Relaxed point defects in AgCu2AsS4 (I-42m)

Each is one defect in a periodic cell, named by the atoms that it adds and removes. Nearby atoms may have rearranged, and its site needn't be the most stable one. Unless it was free, the lattice is the bulk crystal's, which may come from another functional.

One interstitial Cu atom (Ag6As6Cu13S24, charge +1), relaxed in HSE06:
49
Lattice="2.7652 -8.2955 -5.0862 2.7652 8.2955 -5.0862 8.2955 -2.7652 5.0862" pbc="T T T"
Cu 5.561 -2.71 -7.587
Cu 8.27 0.015 -7.616
S 6.792 -4.238 -6.378
S 4.311 -1.2 -6.399
S 9.83 -1.201 -6.432
S 6.763 1.257 -6.401
S 4.222 4.227 -6.411
Ag 2.839 -8.232 -5.09
As 5.521 -5.452 -5.073
Ag 8.279 -2.673 -5.063
As 5.534 0.035 -5.056
As 5.459 5.461 -5.101
Ag 2.744 2.716 -5.023
S 9.887 -4.186 -3.782
S 12.338 -1.187 -3.783
S 9.858 1.254 -3.773
S 6.738 4.28 -3.762
S 4.307 6.771 -3.763
S 4.282 -4.24 -3.749
S 6.768 -1.182 -3.708
S 4.298 1.228 -3.699
S 6.718 -6.57 -3.608
Cu 8.441 -5.451 -2.552
Cu 5.607 -2.79 -2.553
Cu 11.153 -2.713 -2.561
Cu 8.22 5.555 -2.57
Cu 2.779 -5.508 -2.54
Cu 2.774 -0.01 -2.492
Cu 8.359 0.002 -2.53
Cu 5.463 2.793 -2.53
S 9.572 -7.055 -1.373
S 3.955 -1.662 -1.378
S 7.169 1.687 -1.392
S 9.615 4.118 -1.376
S 7.1 -4.028 -1.331
S 9.572 -1.55 -1.333
S 1.579 1.576 -1.346
As 8.328 -8.264 -0.021
Ag 5.535 -5.524 0.002
Ag 11.083 -5.534 -0.048
As 8.383 -2.85 -0.019
Cu 7.223 0.047 -0.014
As 8.391 2.925 -0.018
Ag 4.694 -0.339 0.502
S 9.596 -4.033 1.343
S 9.584 1.64 1.312
S 7.169 -1.6 1.374
Cu 8.313 -5.527 2.541
Cu 8.389 0.067 2.49

One interstitial Cu atom (Ag6As6Cu13S24, atomic moments summing to 0.8 μB), relaxed in HSE06:
49
Lattice="2.7652 -8.2955 -5.0862 2.7652 8.2955 -5.0862 8.2955 -2.7652 5.0862" pbc="T T T"
Cu 5.566 -2.669 -7.722
Cu 5.553 2.726 -7.588
S 6.693 -4.332 -6.535
S 4.34 -1.271 -6.391
S 6.825 1.232 -6.366
S 4.323 4.305 -6.432
S 9.761 -1.274 -6.208
As 5.463 -5.55 -5.187
Ag 2.758 -2.746 -5.063
Ag 13.758 -2.685 -5.059
As 5.559 -0.007 -5.08
Ag 8.068 -2.906 -5.048
Ag 8.36 2.698 -4.966
As 11.108 0.084 -4.874
S 6.755 -6.714 -3.798
S 4.257 -4.346 -3.805
S 9.865 -4.181 -3.823
S 4.318 1.228 -3.767
S 6.792 4.356 -3.766
S 4.345 6.843 -3.799
S 6.749 -1.243 -3.712
S 12.284 -1.289 -3.584
S 9.746 1.191 -3.508
Cu 8.356 -5.458 -2.658
Cu 5.534 -2.864 -2.594
Cu 2.773 -0.036 -2.609
Cu 5.557 2.811 -2.612
Cu 5.605 -8.3 -2.502
Cu 8.24 -8.29 -2.52
Cu 11.037 2.768 -2.49
Cu 11.067 -2.82 -2.425
Cu 8.177 -0.033 -2.395
S 9.757 -6.909 -1.616
S 7.019 -4.099 -1.354
S 4.014 -1.573 -1.408
S 1.493 1.47 -1.414
S 9.524 4.075 -1.353
S 9.481 -1.592 -1.324
S 7.007 1.598 -1.311
Ag 11.094 -0.075 -0.084
Ag 5.481 -0.029 -0.12
As 8.257 -2.855 -0.033
As 2.773 -2.742 -0.02
As 8.303 2.835 -0.035
S 9.635 1.609 1.187
S 9.495 -4.043 1.331
S 7.093 -1.525 1.298
Cu 8.457 0.042 2.366
Cu 5.495 -2.656 2.564

One interstitial Cu atom (Ag6As6Cu13S24, charge -1), relaxed in HSE06:
49
Lattice="2.7652 -8.2955 -5.0862 2.7652 8.2955 -5.0862 8.2955 -2.7652 5.0862" pbc="T T T"
Cu 5.56 -2.592 -7.723
Cu 5.578 2.721 -7.57
S 6.653 -4.319 -6.567
S 4.336 4.305 -6.401
S 4.297 -1.345 -6.296
S 6.823 1.227 -6.309
S 9.765 -1.177 -6.127
As 5.429 -5.554 -5.214
Ag 8.054 -2.869 -5.137
As 5.552 -0.052 -5.054
Ag 13.696 -2.594 -5.045
Ag 8.386 2.644 -4.853
As 11.142 0.239 -4.75
S 4.206 -4.323 -3.851
S 9.92 -4.037 -3.912
S 6.75 -6.668 -3.824
S 4.358 6.912 -3.804
S 6.734 -1.29 -3.679
S 4.335 1.202 -3.732
S 6.806 4.396 -3.725
S 12.256 -1.263 -3.508
S 9.677 1.136 -3.331
Cu 8.376 -5.362 -2.807
Cu 5.513 -2.928 -2.567
Cu 2.76 -0.066 -2.588
Cu 5.57 2.832 -2.603
Cu 5.631 -8.25 -2.48
Cu 11.021 2.769 -2.466
Cu 8.253 -8.226 -2.352
Cu 11.106 -2.833 -2.353
Cu 8.069 -0.078 -2.27
S 9.903 -6.87 -2.098
S 1.463 1.472 -1.46
S 6.996 -4.202 -1.353
S 4.028 -1.58 -1.378
S 9.521 4.131 -1.374
S 9.409 -1.687 -1.323
S 6.955 1.622 -1.226
Ag 11.126 -0.238 -0.162
Ag 10.801 -5.76 -0.118
As 8.223 -2.958 -0.008
As 2.77 -2.731 0.009
Ag 5.489 -0.081 -0.029
As 8.327 2.88 -0.046
S 9.824 1.673 0.995
S 9.539 -4.135 1.309
S 7.148 -1.557 1.31
Cu 8.661 0.018 2.091
Cu 5.476 -2.562 2.636

Ag in place of one Cu atom (Ag7As6Cu11S24), relaxed in r2SCAN:
48
Lattice="2.7652 -8.2955 -5.0862 2.7652 8.2955 -5.0862 8.2955 -2.7652 5.0862" pbc="T T T"
Cu 5.543 -2.775 -7.636
Ag 5.524 2.75 -7.644
S 6.832 -4.294 -6.493
S 4.302 -1.251 -6.475
S 9.794 -1.277 -6.48
S 6.921 1.156 -6.306
S 4.141 4.383 -6.334
As 5.557 -5.494 -5.122
Ag 8.276 -2.757 -5.104
As 5.559 -0.039 -5.061
As 11.025 -0.024 -5.112
As 5.499 5.568 -5.071
Ag 8.324 2.809 -5.014
S 4.395 -4.137 -3.845
S 12.189 -1.392 -3.846
S 6.754 -6.766 -3.724
S 9.763 -4.303 -3.737
S 6.812 -1.261 -3.686
S 4.312 1.237 -3.725
S 9.846 1.244 -3.698
S 6.758 4.307 -3.728
S 4.265 6.815 -3.715
Cu 5.568 -8.326 -2.564
Cu 2.784 -0.003 -2.55
Cu 5.575 2.736 -2.56
Cu 8.282 -5.567 -2.541
Cu 11.012 -2.839 -2.525
Cu 5.585 -2.743 -2.483
Cu 8.321 0.001 -2.542
S 9.55 -7.073 -1.361
S 4.019 -1.525 -1.361
S 9.556 -1.529 -1.352
S 1.536 1.528 -1.389
S 7.046 1.485 -1.362
S 9.512 4.026 -1.355
S 7.059 -4.043 -1.348
Ag 11.007 -5.483 -0.051
Ag 0.043 -0.005 -0.071
As 8.287 -2.757 0.007
Ag 5.497 0.011 -0.001
As 8.272 2.762 0.002
Ag 11.03 -0.043 0.055
S 9.545 -3.991 1.37
S 7.037 -1.505 1.358
S 9.532 1.538 1.373
Cu 8.26 -5.468 2.534
Cu 5.526 -2.772 2.519
Cu 8.308 -0.006 2.533

Ag in place of one Cu atom (Ag7As6Cu11S24, charge +2), loosely relaxed in r2SCAN:
48
Lattice="2.7652 -8.2955 -5.0862 2.7652 8.2955 -5.0862 8.2955 -2.7652 5.0862" pbc="T T T"
Cu 5.697 -2.682 -7.546
S 9.745 -1.363 -6.588
S 5.904 2.458 -6.471
S 4.431 -1.185 -6.394
S 4.477 3.871 -6.124
As 5.679 -5.464 -5.203
As 10.835 -0.003 -5.236
Ag 8.22 -2.681 -5.084
As 5.638 0.101 -4.96
As 5.666 5.473 -4.92
Ag 2.655 2.666 -4.766
S 4.591 -3.943 -4.027
S 9.49 1.212 -3.907
S 4.239 6.797 -3.867
Ag 2.732 -5.384 -3.838
S 9.801 -4.243 -3.774
S 11.895 -1.311 -3.794
S 6.791 -6.631 -3.636
S 6.796 -1.314 -3.601
S 4.248 1.088 -3.546
S 6.863 4.26 -3.509
Cu 5.943 -8.558 -3.112
Cu 8.462 -5.527 -2.489
Cu 8.332 -0.128 -2.451
Cu 5.644 2.576 -2.519
Cu 11.05 -2.963 -2.378
Cu 5.651 -2.822 -2.365
Cu 2.711 -0.183 -2.447
Cu 8.483 5.451 -2.44
S 4.191 3.988 -1.474
S 9.573 -7.149 -1.383
S 1.572 1.479 -1.354
S 7.14 -4.098 -1.325
S 4.071 -1.607 -1.306
S 7.113 1.405 -1.289
S 9.627 -1.566 -1.244
S 9.674 3.941 -1.238
Ag 5.321 -5.414 -0.12
Ag 11.008 -5.423 -0.086
Ag 10.926 -10.812 -0.016
As 8.31 -2.779 0.055
Ag 5.428 0.053 0.083
As 8.31 2.729 0.062
S 9.483 -4.131 1.422
S 7.055 -1.524 1.369
S 9.581 1.606 1.505
Cu 7.792 -5.43 2.137
Cu 8.398 -0.056 2.5

Ag in place of one Cu atom (Ag7As6Cu11S24, charge +1, atomic moments summing to 0.8 μB), loosely relaxed in r2SCAN:
48
Lattice="2.7652 -8.2955 -5.0862 2.7652 8.2955 -5.0862 8.2955 -2.7652 5.0862" pbc="T T T"
Cu 5.687 -2.686 -7.558
S 9.751 -1.345 -6.577
S 4.409 -1.223 -6.387
S 5.867 2.523 -6.346
S 4.447 3.994 -6.132
As 5.65 -5.46 -5.216
As 10.854 0.012 -5.226
Ag 8.208 -2.689 -5.109
Ag 8.086 2.911 -5.133
As 5.74 0.062 -5.032
As 5.647 5.522 -4.895
Ag 2.684 2.647 -4.771
S 4.57 -3.943 -4.044
S 9.504 1.209 -3.878
S 9.805 -4.239 -3.791
S 11.892 -1.316 -3.795
S 4.223 6.85 -3.839
S 6.788 -6.618 -3.662
Ag 2.773 -5.453 -3.745
S 6.798 -1.366 -3.583
S 4.308 1.056 -3.616
S 6.817 4.304 -3.466
Cu 5.93 -8.517 -3.076
Cu 8.457 -5.516 -2.525
Cu 2.773 -0.196 -2.495
Cu 8.314 -0.137 -2.453
Cu 5.623 2.552 -2.533
Cu 11.032 -2.969 -2.364
Cu 5.627 -2.85 -2.352
S 4.177 3.973 -1.492
S 9.558 -7.154 -1.434
S 1.596 1.454 -1.384
S 7.134 -4.12 -1.307
S 4.08 -1.607 -1.298
S 7.107 1.406 -1.305
S 9.622 -1.572 -1.238
S 9.672 3.944 -1.238
Ag 10.952 -5.464 -0.132
Ag 10.928 -10.798 -0.031
As 8.311 -2.795 0.053
Ag 5.431 0.052 0.083
As 8.309 2.723 0.054
S 9.493 -4.127 1.422
S 7.06 -1.528 1.363
S 9.588 1.594 1.484
Cu 7.816 -5.43 2.152
Cu 8.417 -0.059 2.498
Cu 5.726 -2.834 2.649

Ag in place of one Cu atom (Ag7As6Cu11S24), relaxed in HSE06:
48
Lattice="2.7652 -8.2955 -5.0862 2.7652 8.2955 -5.0862 8.2955 -2.7652 5.0862" pbc="T T T"
Cu 5.548 -2.778 -7.637
S 6.822 -4.31 -6.474
S 9.8 -1.242 -6.457
S 4.331 -1.238 -6.438
S 6.888 1.165 -6.292
S 4.176 4.375 -6.318
As 5.564 -5.494 -5.13
Ag 8.284 -2.758 -5.106
As 5.56 -0.038 -5.06
As 11.027 -0.024 -5.11
As 5.501 5.564 -5.066
Ag 8.324 2.807 -5.001
S 4.389 -4.169 -3.873
S 12.189 -1.365 -3.858
S 6.746 -6.734 -3.758
S 9.794 -4.317 -3.766
S 4.326 1.214 -3.755
S 6.784 -1.258 -3.717
S 9.86 1.212 -3.726
S 6.739 4.327 -3.746
S 4.283 6.804 -3.743
Cu 5.551 -8.302 -2.571
Ag 2.764 -5.54 -2.568
Cu 5.576 2.723 -2.563
Cu 8.291 -5.555 -2.534
Cu 5.566 -2.757 -2.482
Cu 11.02 -2.839 -2.51
Cu 2.779 0.008 -2.545
Cu 8.315 -0.013 -2.546
S 1.55 1.552 -1.358
S 9.527 -7.087 -1.33
S 7.071 -4.023 -1.315
S 3.99 -1.541 -1.333
S 9.538 -1.549 -1.322
S 7.069 1.497 -1.334
S 9.498 4.003 -1.344
Ag 11.004 -5.482 -0.053
Ag 0.039 -0.008 -0.07
As 8.286 -2.757 0.009
Ag 5.496 0.01 0.001
As 8.28 2.762 -0.004
Ag 11.029 -0.048 0.054
S 9.529 -3.974 1.341
S 7.057 -1.52 1.33
S 9.516 1.554 1.344
Cu 8.276 -5.482 2.528
Cu 5.523 -2.758 2.527
Cu 8.301 0 2.539

Ag in place of one Cu atom (Ag7As6Cu11S24, charge +2), loosely relaxed in HSE06:
48
Lattice="2.7652 -8.2955 -5.0862 2.7652 8.2955 -5.0862 8.2955 -2.7652 5.0862" pbc="T T T"
Cu 5.698 -2.739 -7.531
S 9.78 -1.32 -6.584
S 4.454 -1.106 -6.464
S 6.1 2.072 -6.232
S 4.719 3.554 -6.065
As 5.62 -5.446 -5.169
Ag 8.189 -2.618 -5.132
As 5.351 0.169 -4.9
As 5.754 5.304 -4.911
S 4.543 -3.929 -4.039
S 11.939 -1.331 -3.852
S 9.604 1.161 -3.925
S 4.294 6.607 -3.944
S 9.77 -4.23 -3.838
S 6.783 -1.051 -3.779
S 6.701 -6.633 -3.67
Ag 2.735 -5.39 -3.695
S 6.964 4.185 -3.523
S 4.128 1.161 -3.445
Cu 5.891 -8.611 -3.164
Cu 8.384 -5.508 -2.562
Cu 5.679 -2.634 -2.492
Cu 5.652 2.605 -2.452
Cu 10.969 -2.967 -2.389
Cu 8.359 -0.075 -2.426
Cu 2.604 -0.206 -2.319
S 9.503 -7.108 -1.397
S 7.145 -3.945 -1.401
S 4.167 3.967 -1.398
S 4.008 -1.682 -1.268
S 1.543 1.557 -1.302
S 9.611 -1.542 -1.236
S 7.127 1.424 -1.205
S 9.675 3.914 -1.225
As 8.141 -8.305 -0.162
Ag 10.979 -5.37 -0.217
Ag 5.572 -5.433 -0.148
Ag 10.993 -10.904 0.007
As 8.299 -2.744 0.034
Ag 5.404 0.036 0.09
As 8.303 2.768 0.064
Ag 10.869 -0.039 0.341
S 9.476 -4.076 1.345
S 7.066 -1.515 1.334
S 9.522 1.663 1.518
Cu 7.838 -5.419 2.109
Cu 8.347 -0.027 2.508
Cu 5.755 -2.822 2.674

Ag in place of one Cu atom (Ag7As6Cu11S24, charge +1, atomic moments summing to 0.8 μB), loosely relaxed in HSE06:
48
Lattice="2.7652 -8.2955 -5.0862 2.7652 8.2955 -5.0862 8.2955 -2.7652 5.0862" pbc="T T T"
Cu 5.685 -2.703 -7.544
S 9.738 -1.322 -6.568
S 4.438 -1.197 -6.378
S 5.882 2.479 -6.337
S 4.508 3.955 -6.097
As 5.659 -5.447 -5.212
As 10.845 0.001 -5.237
Ag 8.203 -2.694 -5.097
As 5.676 0.085 -5.008
As 5.669 5.494 -4.899
Ag 2.678 2.633 -4.748
S 4.561 -3.956 -4.071
S 9.522 1.18 -3.94
S 4.242 6.79 -3.88
S 9.824 -4.259 -3.834
S 11.888 -1.294 -3.825
S 6.778 -6.594 -3.7
Ag 2.777 -5.459 -3.743
S 6.754 -1.321 -3.629
S 4.289 1.059 -3.594
S 6.827 4.316 -3.497
Cu 5.88 -8.484 -3.071
Cu 8.456 -5.496 -2.523
Cu 2.745 -0.177 -2.453
Cu 8.324 -0.164 -2.474
Cu 5.645 2.544 -2.534
Cu 11.034 -2.988 -2.372
Cu 5.621 -2.838 -2.353
S 4.186 3.954 -1.467
S 9.504 -7.155 -1.379
S 7.152 -4.075 -1.282
S 7.157 1.415 -1.274
S 1.602 1.512 -1.322
S 4.056 -1.615 -1.245
S 9.619 -1.592 -1.221
S 9.656 3.912 -1.239
Ag 10.955 -5.419 -0.161
Ag 5.345 -5.403 -0.075
Ag 10.924 -10.84 -0.041
As 8.316 -2.785 0.058
Ag 5.458 0.065 0.079
As 8.321 2.719 0.052
S 7.08 -1.532 1.339
S 9.481 -4.09 1.399
S 9.561 1.602 1.473
Cu 7.835 -5.461 2.136
Cu 8.384 -0.055 2.519
Cu 5.737 -2.818 2.66

One interstitial Ag atom (Ag7As6Cu12S24, charge -1), loosely relaxed in r2SCAN:
49
Lattice="2.7652 -8.2955 -5.0862 2.7652 8.2955 -5.0862 8.2955 -2.7652 5.0862" pbc="T T T"
Cu 5.594 -2.752 -7.639
Cu 8.361 -0.162 -7.562
Cu 5.582 2.602 -7.638
S 4.35 4.186 -6.558
S 6.829 -4.268 -6.415
S 9.823 -1.442 -6.405
S 4.308 -1.29 -6.408
S 6.844 1.14 -6.403
Ag 2.861 -3.014 -5.207
As 5.559 -5.518 -5.069
As 5.5 5.504 -5.134
As 11.097 -0.193 -5.026
As 5.523 -0.03 -5.029
Ag 2.822 2.883 -5.044
Ag 8.287 -2.84 -4.935
Ag 8.176 2.534 -4.826
S 4.283 6.797 -3.773
S 6.709 -6.82 -3.652
S 4.313 -4.325 -3.666
S 6.806 -1.212 -3.651
S 9.944 1.151 -3.684
S 4.335 1.328 -3.71
S 6.807 4.372 -3.713
S 12.35 -1.462 -3.647
S 9.473 -4.154 -3.227
Cu 2.697 0.176 -2.616
Cu 5.531 -2.702 -2.518
Cu 8.314 0.077 -2.513
Cu 5.622 2.836 -2.519
Cu 11.022 -2.803 -2.339
Cu 7.89 -5.372 -2.155
S 9.933 4 -1.828
S 3.86 -1.506 -1.499
S 1.474 1.606 -1.362
S 7.189 1.674 -1.356
S 9.392 -7.041 -1.338
S 9.542 -1.385 -1.269
S 6.731 -3.898 -1.003
As 8.515 3.288 -0.194
Ag 5.397 -0.303 -0.09
As 8.304 -2.675 0.014
S 9.747 -3.939 1.115
Ag 6.684 1.712 1.141
S 9.625 1.706 1.231
S 7.152 -1.369 1.4
Cu 8.646 -5.614 2.199
Cu 5.665 -2.745 2.5
Cu 8.421 0.242 2.567
Ag 8.255 -2.817 4.954

One interstitial Ag atom (Ag7As6Cu12S24, atomic moments summing to 0.8 μB), relaxed in r2SCAN:
49
Lattice="2.7652 -8.2955 -5.0862 2.7652 8.2955 -5.0862 8.2955 -2.7652 5.0862" pbc="T T T"
Cu 5.677 -2.711 -7.544
S 4.327 -1.229 -6.469
S 9.849 -1.246 -6.482
S 6.869 -4.269 -6.39
S 6.813 1.271 -6.431
S 4.238 4.237 -6.431
As 5.536 -5.471 -5.055
Ag 2.819 -2.736 -5.146
Ag 8.34 -2.687 -5.072
As 5.541 0.012 -5.093
Ag 8.298 2.785 -5.063
As 5.502 5.5 -5.077
Ag 13.792 -2.773 -5.039
S 4.208 1.257 -3.83
S 6.773 -6.707 -3.651
S 4.258 -4.252 -3.73
S 9.851 -4.157 -3.696
S 6.771 -1.251 -3.722
S 12.349 -1.21 -3.7
S 9.817 1.253 -3.715
S 6.745 4.249 -3.713
S 4.334 6.827 -3.712
Cu 5.66 -2.87 -2.581
Cu 2.781 -0.069 -2.6
Cu 8.33 -0.052 -2.573
Cu 5.457 2.711 -2.569
Cu 5.57 -8.284 -2.5
Cu 2.781 -5.506 -2.51
Cu 8.442 -5.514 -2.529
Cu 11.126 -2.714 -2.518
Cu 8.244 5.462 -2.537
S 7.024 1.459 -1.505
S 4.026 -1.708 -1.447
S 9.576 -1.513 -1.352
S 9.644 4.073 -1.403
S 9.648 -7.104 -1.343
S 7.097 -4.07 -1.336
S 1.615 1.4 -1.271
Ag 4.713 0.522 -0.817
As 8.308 -8.291 0.017
As 8.341 -2.784 0
Ag 10.936 0.085 -0.001
As 8.376 2.812 0.016
Ag 6.676 0.742 0.983
S 9.598 -4.076 1.308
S 7.128 -1.655 1.457
S 9.687 1.55 1.549
Cu 8.332 -5.544 2.535
Cu 8.552 -0.1 2.602

One interstitial Ag atom (Ag7As6Cu12S24, charge +1), relaxed in HSE06:
49
Lattice="2.7652 -8.2955 -5.0862 2.7652 8.2955 -5.0862 8.2955 -2.7652 5.0862" pbc="T T T"
Cu 5.567 -2.721 -7.591
Cu 8.273 -0.049 -7.599
S 9.873 -1.22 -6.456
S 6.822 -4.228 -6.383
S 4.328 -1.198 -6.413
S 6.784 1.253 -6.414
S 4.211 4.177 -6.409
Ag 2.828 -8.238 -5.061
As 5.529 -5.398 -5.072
Ag 8.303 -2.648 -5.066
As 5.557 0.026 -5.064
As 5.474 5.384 -5.1
Ag 2.715 2.72 -4.991
S 4.268 -4.206 -3.771
S 9.917 -4.189 -3.81
S 12.333 -1.205 -3.757
S 9.868 1.246 -3.785
S 4.326 6.734 -3.784
S 6.796 -1.168 -3.701
S 4.329 1.24 -3.714
S 6.756 4.251 -3.735
S 6.698 -6.528 -3.547
Cu 2.792 -5.51 -2.551
Cu 5.713 -2.836 -2.593
Cu 8.27 5.495 -2.552
Cu 8.555 -5.442 -2.491
Cu 11.121 -2.715 -2.521
Cu 2.799 -0.014 -2.532
Cu 8.351 0.038 -2.523
Cu 5.524 2.76 -2.483
S 3.926 -1.81 -1.493
S 9.664 4.085 -1.375
S 9.634 -7.099 -1.335
S 7.147 -4.039 -1.313
S 9.557 -1.514 -1.327
S 1.62 1.545 -1.302
S 7.182 1.638 -1.337
As 8.332 -8.293 -0.009
Ag 5.547 -5.518 -0.008
Ag 11.047 -5.452 -0.042
As 8.346 -2.758 0.005
Ag 4.058 -0.04 0.021
As 8.432 2.896 -0.035
Ag 6.491 0.764 0.877
S 9.568 -3.988 1.341
S 7.114 -1.602 1.389
S 9.577 1.622 1.358
Cu 8.346 -5.556 2.524
Cu 8.469 -0.04 2.515

One interstitial Ag atom (Ag7As6Cu12S24, atomic moments summing to 0.7 μB), relaxed in HSE06:
49
Lattice="2.7652 -8.2955 -5.0862 2.7652 8.2955 -5.0862 8.2955 -2.7652 5.0862" pbc="T T T"
Cu 5.691 -2.73 -7.549
S 4.353 -1.216 -6.469
S 9.866 -1.222 -6.438
S 6.801 1.25 -6.408
S 4.256 4.249 -6.398
S 6.853 -4.293 -6.345
Ag 2.832 -2.736 -5.161
Ag 8.361 -2.705 -5.055
As 5.54 0.012 -5.105
Ag 8.295 2.778 -5.051
As 5.503 5.491 -5.081
As 5.555 -5.48 -5.043
Ag 13.791 -2.764 -5.028
S 4.231 1.24 -3.859
S 4.28 -4.275 -3.76
S 6.746 -1.237 -3.775
S 4.354 6.795 -3.754
S 6.774 -6.697 -3.676
S 9.882 -4.196 -3.733
S 12.318 -1.195 -3.725
S 9.841 1.233 -3.744
S 6.725 4.273 -3.731
Cu 5.649 -2.856 -2.585
Cu 2.769 -0.067 -2.628
Cu 8.316 -0.053 -2.587
Cu 5.46 2.717 -2.573
Cu 5.565 -8.292 -2.512
Cu 2.782 -5.513 -2.512
Cu 8.439 -5.48 -2.515
Cu 11.104 -2.724 -2.518
Cu 8.25 5.484 -2.537
S 7.018 1.46 -1.487
S 3.983 -1.725 -1.435
S 9.627 4.086 -1.378
S 9.614 -7.117 -1.321
S 7.103 -4.042 -1.305
S 9.545 -1.523 -1.323
S 1.651 1.418 -1.223
Ag 4.739 0.502 -0.841
As 8.309 -8.289 0.017
As 8.34 -2.78 -0.001
Ag 10.923 0.095 0.026
As 8.39 2.807 0.001
Ag 6.689 0.753 0.993
S 9.573 -4.064 1.275
S 7.162 -1.652 1.438
S 9.648 1.577 1.541
Cu 8.315 -5.537 2.554
Cu 8.566 -0.103 2.637

One interstitial Ag atom (Ag7As6Cu12S24, charge -1), relaxed in HSE06:
49
Lattice="2.7652 -8.2955 -5.0862 2.7652 8.2955 -5.0862 8.2955 -2.7652 5.0862" pbc="T T T"
Cu 5.593 2.634 -7.652
Cu 5.572 -2.758 -7.629
Cu 8.336 -0.168 -7.572
S 4.356 4.191 -6.472
S 6.815 -4.268 -6.365
S 9.825 -1.441 -6.367
S 4.33 -1.239 -6.393
S 6.835 1.154 -6.387
As 5.574 -5.52 -5.064
As 5.51 5.5 -5.131
As 11.087 -0.21 -5.034
As 5.539 -0.018 -5.047
Ag 2.746 2.861 -5.013
Ag 8.365 -2.913 -4.858
Ag 8.206 2.519 -4.801
S 4.349 1.31 -3.762
S 4.288 6.773 -3.826
S 6.713 -6.82 -3.703
S 4.334 -4.32 -3.719
S 12.371 -1.433 -3.73
S 6.802 -1.205 -3.714
S 9.979 1.104 -3.689
S 6.775 4.387 -3.736
S 9.496 -4.223 -3.136
Cu 2.716 0.179 -2.603
Cu 5.555 -2.705 -2.544
Cu 8.269 0.093 -2.5
Cu 5.59 2.815 -2.52
Cu 11.033 -2.766 -2.381
Cu 7.856 -5.395 -2.072
S 9.889 3.969 -1.814
S 3.846 -1.538 -1.484
S 9.372 -7.107 -1.292
S 9.503 -1.398 -1.273
S 1.516 1.631 -1.339
S 7.189 1.713 -1.346
S 6.718 -3.858 -0.938
Ag 5.455 -0.332 -0.151
As 8.481 3.289 -0.209
Ag 11.134 -5.719 -0.141
As 8.306 -2.675 0.012
S 9.722 -3.916 1.118
Ag 6.641 1.723 1.135
S 9.585 1.765 1.198
S 7.189 -1.358 1.368
Cu 8.672 -5.62 2.232
Cu 5.682 -2.718 2.481
Cu 8.455 0.265 2.553
Ag 8.277 -2.837 4.897

One As vacancy (Ag6As5Cu12S24, charge +1), loosely relaxed in r2SCAN:
47
Lattice="2.7652 -8.2955 -5.0862 2.7652 8.2955 -5.0862 8.2955 -2.7652 5.0862" pbc="T T T"
Cu 5.54 -2.715 -7.597
Cu 8.206 0.096 -7.611
Cu 5.427 2.789 -7.591
S 6.778 -4.3 -6.466
S 9.731 -1.163 -6.46
S 4.341 -1.179 -6.418
S 6.66 1.264 -6.436
S 4.203 4.309 -6.426
Ag 8.607 -3.056 -5.398
As 5.523 -5.553 -5.084
S 5.597 -0.018 -5.127
As 5.472 5.559 -5.071
S 4.188 -4.316 -3.773
S 4.388 1.182 -3.826
S 9.775 1.365 -3.799
S 6.765 -6.773 -3.704
S 9.85 -4.319 -3.669
S 12.266 -1.232 -3.727
S 6.739 4.31 -3.724
S 4.259 6.834 -3.725
Cu 8.365 -5.649 -2.559
Cu 2.849 -0.013 -2.64
Cu 5.539 2.72 -2.559
Cu 11.124 -2.787 -2.541
Cu 8.22 5.563 -2.502
Cu 8.745 0.277 -2.179
Cu 5.231 -3.255 -2.137
S 7.121 -4.07 -1.436
S 9.554 -1.581 -1.382
S 4.037 -1.544 -1.351
S 1.585 1.455 -1.407
S 9.614 -7.087 -1.33
S 7.068 1.504 -1.337
S 9.52 4.062 -1.338
Ag 5.438 -5.436 -0.112
Ag 11.049 -10.998 -0.039
As 8.274 -8.262 0.005
Ag 11.062 -5.43 -0.033
As 8.248 -2.756 0.021
Ag 11.016 -0.052 -0.001
Ag 5.509 0.019 -0.009
As 8.337 2.762 0.038
S 9.531 -3.988 1.365
S 7.014 -1.503 1.385
S 9.59 1.521 1.406
Cu 8.255 -5.475 2.558
Cu 8.353 -0.054 2.551

One As vacancy (Ag6As5Cu12S24, atomic moments summing to 0.8 μB), loosely relaxed in r2SCAN:
47
Lattice="2.7652 -8.2955 -5.0862 2.7652 8.2955 -5.0862 8.2955 -2.7652 5.0862" pbc="T T T"
Cu 5.33 -2.477 -7.52
S 9.73 -1.155 -6.563
S 6.731 -4.253 -6.495
S 6.399 0.948 -6.524
S 4.285 4.147 -6.51
S 4.692 -0.755 -6.342
Ag 8.589 -3.032 -5.443
Ag 3.034 -2.521 -5.398
Ag 8.063 2.525 -5.321
As 5.548 -5.529 -5.115
As 5.444 5.391 -5.042
S 4.29 -4.207 -3.816
S 12.281 -1.185 -3.776
S 9.726 1.279 -3.801
S 6.787 4.141 -3.759
S 6.785 -6.75 -3.723
S 9.88 -4.224 -3.651
S 4.296 6.698 -3.676
S 6.292 -0.734 -3.364
S 4.807 0.758 -3.332
Cu 2.931 -5.664 -2.677
Cu 5.305 -8.118 -2.616
Cu 8.296 -5.497 -2.519
Cu 11.316 -2.833 -2.479
Cu 5.536 -2.7 -2.529
Cu 2.842 -0.049 -2.539
Cu 8.248 0.028 -2.5
Cu 8.198 5.496 -2.511
Cu 5.554 2.707 -2.431
S 6.985 -4.034 -1.364
S 9.549 -1.582 -1.421
S 1.554 1.482 -1.403
S 9.601 4.042 -1.354
S 9.561 -7.005 -1.332
S 3.924 -1.64 -1.243
S 7.108 1.552 -1.163
Ag 10.747 0.219 -0.271
As 8.247 -8.275 -0.041
As 8.283 -2.789 -0.012
Ag 0.06 0.006 0.013
Ag 5.493 -0.1 0.091
As 8.373 2.827 0.085
S 9.624 -4.048 1.271
S 7.069 -1.567 1.41
S 9.568 1.572 1.489
Cu 8.323 -5.561 2.519
Cu 8.276 -0.033 2.608
